Relaxed structures from a DFT study of these cases:
- a 2-atom Ta cluster on bare monoclinic HfO2(-111)
- a single Ta adatom on bare monoclinic HfO2(-111)
- a 3-atom Ta cluster on bare monoclinic HfO2(-111)
- a 4-atom Ta cluster on bare monoclinic HfO2(-111)
- a 5-atom Ta cluster on bare monoclinic HfO2(-111)
- a 6-atom Ta cluster on bare monoclinic HfO2(-111)

They can include metastable forms and reference structures, such as a clean host or a free molecule. Learned potentials proposed many of the starting structures, and made any amorphous part.

A slab (Hf36O72Ta6), relaxed in rev-vdW-DF2 with the first 36 atoms held:
114
Lattice="11.8704 0 0 -4.9449 11.0328 0 0 0 27.3" pbc="T T F"
O 7.924 3.174 2
O 2.319 6.852 2
O -3.286 10.529 2
O 10.59 0.416 2.448
O 4.985 4.093 2.448
O -0.62 7.771 2.448
O 4.385 0.5 2.553
O -1.22 4.177 2.553
O 5.045 7.855 2.553
O 8.164 0.628 2.949
Hf 9.442 2.306 2.904
O 2.559 4.306 2.949
Hf 3.837 5.984 2.904
O -3.046 7.983 2.949
Hf -1.768 9.662 2.904
O 1.771 1.988 3.136
O 8.036 5.665 3.136
O 2.431 9.343 3.136
Hf 3.79 2.556 3.16
Hf -1.815 6.234 3.16
Hf 4.451 9.911 3.16
Hf 6.25 0.095 3.445
Hf 0.579 0.316 3.425
Hf 0.645 3.772 3.445
Hf 6.844 3.994 3.425
Hf 6.91 7.45 3.445
Hf 1.239 7.671 3.425
O 5.826 2.098 3.943
O 0.221 5.776 3.943
O 6.486 9.454 3.943
O -0.571 2.208 4.154
O 5.695 5.886 4.154
O 0.09 9.564 4.154
O 8.513 3.06 4.492
O 2.908 6.738 4.492
O -2.697 10.416 4.492
O 3.718 2.907 5.143
O -1.876 6.571 5.143
O 4.394 10.239 5.15
O 6.632 0.182 5.508
O 1.033 3.841 5.524
O 7.307 7.543 5.508
O 0.226 0.253 5.747
O 6.496 3.931 5.75
O 0.869 7.623 5.739
Hf 6.142 9.361 6.05
Hf 5.444 2.041 6.051
Hf -0.096 5.698 6.085
O 4.201 0.411 6.213
O 4.87 7.788 6.245
Hf -0.28 2.237 6.293
O -1.38 4.081 6.263
Hf 6 5.918 6.278
Hf 0.362 9.597 6.293
Hf 8.536 3.508 6.503
Hf 2.895 7.176 6.522
Hf -2.682 10.877 6.497
O 9.626 1.646 6.568
O 4.07 5.369 6.6
O -1.58 9.028 6.627
Hf 8.36 0.066 6.752
Hf 2.771 3.815 6.828
Hf -2.829 7.393 6.787
O 1.753 1.829 7.084
O 8.072 5.476 7.059
O 2.383 9.196 7.056
O 7.197 1.892 7.325
O 1.639 5.623 7.302
O -3.997 9.28 7.337
O 4.492 2.857 7.663
O -1.133 6.531 7.664
O 5.185 10.23 7.707
O 6.171 6.444 8.258
O -0.338 2.516 8.364
O 0.388 10.065 8.37
O 8.787 3.534 8.657
O 3.242 7.424 8.66
O -2.382 10.963 8.678
O 2.394 3.645 8.896
O -3.215 7.339 8.938
O 3.083 10.995 8.874
Hf 1.423 1.774 9.289
Hf 2.1 9.106 9.315
Hf 7.557 1.95 9.372
Hf 7.624 5.384 9.381
Hf -3.616 9.369 9.385
O 0.734 7.522 9.527
Hf 4.442 3.149 9.726
O 6.498 3.698 9.735
O 0 5.051 9.675
O 4.242 5.261 9.675
Hf -1.24 6.848 9.703
Hf 5.046 7.281 9.717
Hf 5.161 10.663 9.67
O 0.235 0.149 9.814
Hf 2.074 5.702 9.76
O 5.667 1.353 9.941
Hf -1.31 3.419 9.899
O 6.352 8.868 9.92
Hf -0.596 10.772 9.946
O 9.445 1.582 10.313
O -1.804 8.99 10.333
O 9.448 5.263 10.414
O 3.149 1.648 10.555
O 3.918 9.234 10.588
O 0.483 2.777 10.921
O 6.394 6.1 10.888
O 0.853 9.726 10.953
Ta 0.882 7.71 11.702
Ta 0.228 5 11.846
Ta 4.525 5.36 11.759
Ta 2.331 3.511 11.895
Ta 3.367 7.854 12.079
Ta 2.28 5.809 13.256
